Relaxed structures: ZrRuI6

In ZrRuI6, every I atom was replaced by Cl or Br. Each began in the structure of ZrRuI6, and the atoms and the lattice relaxed within its symmetry.

ZrRuI6 (P31m), relaxed in LDA (GPAW):
{"group": "P31m", "cell": {"a": 6.933, "c": 6.365}, "sites": [["I", "3c", 0, 0.3328, 0.7549], ["I", "3c", 0, 0.6868, 0.2892], ["Ru", "1a", 0, 0, 0.5378], ["Zr", "1a", 0, 0, 0.9968]]}

ZrRuI6 (P31m), relaxed in vdW-DF2 (SIESTA):
{"group": "P31m", "cell": {"a": 7.267, "c": 6.657}, "sites": [["I", "3c", 0, 0.3343, 0.7624], ["I", "3c", 0, 0.6859, 0.2821], ["Ru", "1a", 0, 0, 0.5395], ["Zr", "1a", 0, 0, 0.9939]]}

ZrRuCl6 (P31m), relaxed in rVV10 (our DFT code):
{"group": "P31m", "cell": {"a": 6.189, "c": 5.947}, "sites": [["Cl", "3c", 0, 0.3235, 0.7616], ["Cl", "3c", 0, 0.6843, 0.2812], ["Ru", "1a", 0, 0, 0.5263], ["Zr", "1a", 0, 0, 0.0123]]}

ZrRuCl6 (P31m), relaxed in LDA (GPAW):
{"group": "P31m", "cell": {"a": 6.008, "c": 5.778}, "sites": [["Cl", "3c", 0, 0.3234, 0.7568], ["Cl", "3c", 0, 0.6847, 0.2859], ["Ru", "1a", 0, 0, 0.5262], ["Zr", "1a", 0, 0, 0.0124]]}

ZrRuCl6 (P31m), relaxed in vdW-DF2 (SIESTA):
{"group": "P31m", "cell": {"a": 6.218, "c": 6.086}, "sites": [["Cl", "3c", 0, 0.326, 0.7661], ["Cl", "3c", 0, 0.6801, 0.2765], ["Ru", "1a", 0, 0, 0.5251], ["Zr", "1a", 0, 0, 0.0141]]}

ZrRuBr6 (P31m), relaxed in rVV10 (our DFT code):
{"group": "P31m", "cell": {"a": 6.587, "c": 6.154}, "sites": [["Br", "3c", 0, 0.3302, 0.7604], ["Br", "3c", 0, 0.6837, 0.2832], ["Ru", "1a", 0, 0, 0.5319], ["Zr", "1a", 0, 0, 0.0042]]}

ZrRuBr6 (P31m), relaxed in LDA (GPAW):
{"group": "P31m", "cell": {"a": 6.412, "c": 5.977}, "sites": [["Br", "3c", 0, 0.3291, 0.7566], ["Br", "3c", 0, 0.685, 0.287], ["Ru", "1a", 0, 0, 0.5314], ["Zr", "1a", 0, 0, 0.0047]]}

ZrRuBr6 (P31m), relaxed in vdW-DF2 (SIESTA):
{"group": "P31m", "cell": {"a": 6.669, "c": 6.298}, "sites": [["Br", "3c", 0, 0.3312, 0.7648], ["Br", "3c", 0, 0.6825, 0.2789], ["Ru", "1a", 0, 0, 0.5317], ["Zr", "1a", 0, 0, 0.0042]]}

ZrRuBr6 (P31m), held on the lattice of ZrRuI6, relaxed in r2SCAN+rVV10 (our DFT code):
{"group": "P31m", "cell": {"a": 7.157, "c": 6.488}, "sites": [["Br", "3c", 0, 0.2923, 0.7596], ["Br", "3c", 0, 0.7213, 0.2841], ["Ru", "1a", 0, 0, 0.5322], ["Zr", "1a", 0, 0, 0.0033]]}

ZrRuBr6 (P31m), held on the lattice of ZrRuI6, relaxed in rVV10 (our DFT code):
{"group": "P31m", "cell": {"a": 7.131, "c": 6.543}, "sites": [["Br", "3c", 0, 0.2995, 0.761], ["Br", "3c", 0, 0.7159, 0.2832], ["Ru", "1a", 0, 0, 0.533], ["Zr", "1a", 0, 0, 0.0016]]}

ZrRuBr6 (P31m), held on the lattice of ZrRuI6, relaxed in LDA (GPAW):
{"group": "P31m", "cell": {"a": 6.933, "c": 6.365}, "sites": [["Br", "3c", 0, 0.2973, 0.7564], ["Br", "3c", 0, 0.7182, 0.2876], ["Ru", "1a", 0, 0, 0.5325], ["Zr", "1a", 0, 0, 0.0023]]}

ZrRuBr6 (P31m), held on the lattice of ZrRuI6, relaxed in vdW-DF2 (SIESTA):
{"group": "P31m", "cell": {"a": 7.267, "c": 6.657}, "sites": [["Br", "3c", 0, 0.2999, 0.7663], ["Br", "3c", 0, 0.7128, 0.2775], ["Ru", "1a", 0, 0, 0.5311], ["Zr", "1a", 0, 0, 0.0045]]}
